Relaxed crystal structures

In2Mo3O12 (Pbcn), relaxed in r2SCAN+U:
{"group": "Pbcn", "cell": {"a": 13.345, "b": 9.677, "c": 9.768}, "sites": [["In", "8d", 0.1191, 0.2492, 0.0373], ["Mo", "4c", 0, 0.9752, 0.25], ["Mo", "8d", 0.1458, 0.3999, 0.3788], ["O", "8d", 0.0282, 0.3271, 0.4161], ["O", "8d", 0.056, 0.1283, 0.8767], ["O", "8d", 0.0927, 0.0813, 0.1758], ["O", "8d", 0.1409, 0.4197, 0.9033], ["O", "8d", 0.1755, 0.3668, 0.2059], ["O", "8d", 0.2365, 0.3266, 0.4878]]}

InMo4O6 (P4/mbm), relaxed in r2SCAN+U:
{"group": "P4/mbm", "cell": {"a": 9.75, "c": 3.051}, "sites": [["In", "2a", 0, 0, 0], ["Mo", "4g", 0.1036, 0.6036, 0], ["Mo", "4h", 0.3488, 0.8488, 0.5], ["O", "4h", 0.2014, 0.7014, 0.5], ["O", "8i", 0.0457, 0.2452, 0]]}

In2MoO6 (P42/mnm), relaxed in r2SCAN+U:
{"group": "P4_2/mnm", "cell": {"a": 4.812, "c": 9.56}, "sites": [["In", "4e", 0, 0, 0.3353], ["Mo", "2a", 0, 0, 0], ["O", "4f", 0.2827, 0.2827, 0], ["O", "8j", 0.312, 0.312, 0.3503]]}

In2O3 (R-3c), relaxed in r2SCAN+U:
{"group": "R-3c", "cell": {"a": 5.508, "c": 14.561}, "sites": [["In", "12c", 0, 0, 0.143], ["O", "18e", 0.2966, 0, 0.25]]}
